Relaxed crystal structures

Rb3Hg3Cd (C2/m), relaxed in r2SCAN:
{"group": "C2/m", "cell": {"a": 12.898, "b": 5.264, "c": 17.388, "beta": 110.96}, "sites": [["Rb", "4i", 0.0255, 0, 0.3847], ["Rb", "4i", 0.1075, 0, 0.9214], ["Rb", "4i", 0.259, 0, 0.2359], ["Hg", "4i", 0.3587, 0, 0.4621], ["Hg", "4i", 0.402, 0, 0.9209], ["Hg", "4i", 0.442, 0, 0.7614], ["Cd", "4i", 0.2576, 0, 0.5946]]}

Rb2PtHg (P-3m1), relaxed in r2SCAN:
{"group": "P-3m1", "cell": {"a": 5.728, "c": 5.288}, "sites": [["Pt", "1a", 0, 0, 0], ["Hg", "1b", 0, 0, 0.5], ["Rb", "2d", "1/3", "2/3", 0.1902]]}

Cs2HgSn (Cmcm), relaxed in HSEsol:
{"group": "Cmcm", "cell": {"a": 11.897, "b": 8.474, "c": 7.08}, "sites": [["Hg", "4a", 0, 0, 0], ["Sn", "4c", 0, 0.2467, 0.25], ["Cs", "8g", 0.1664, 0.6581, 0.25]]}

Cs2HgPb (Cmcm), relaxed in HSEsol:
{"group": "Cmcm", "cell": {"a": 12.002, "b": 8.531, "c": 7.166}, "sites": [["Hg", "4a", 0, 0, 0], ["Pb", "4c", 0, 0.2555, 0.25], ["Cs", "8g", 0.1668, 0.6626, 0.25]]}

Cs2PtHg (Cmcm), relaxed in r2SCAN:
{"group": "Cmcm", "cell": {"a": 10.384, "b": 8.726, "c": 6.563}, "sites": [["Hg", "4a", 0, 0, 0], ["Pt", "4c", 0, 0.2527, 0.25], ["Cs", "8g", 0.1781, 0.636, 0.25]]}

Cs2HgPb (I-42d), relaxed in r2SCAN:
{"group": "I-42d", "cell": {"a": 12.447, "c": 20.023}, "sites": [["Pb", "16e", 0.0597, 0.8901, 0.9447], ["Hg", "16e", 0.0763, 0.114, 0.4493], ["Cs", "8d", 0.8655, 0.25, 0.125], ["Cs", "8d", 0.3614, 0.25, 0.125], ["Cs", "16e", 0.1227, 0.3764, -0.0006]]}

Cs2HgPb (Cmcm), relaxed in r2SCAN:
{"group": "Cmcm", "cell": {"a": 6.869, "b": 14.736, "c": 7.748}, "sites": [["Cs", "4c", 0, 0.2259, 0.25], ["Cs", "4c", 0, 0.5622, 0.25], ["Hg", "4a", 0, 0, 0], ["Pb", "4c", 0, 0.8598, 0.25]]}
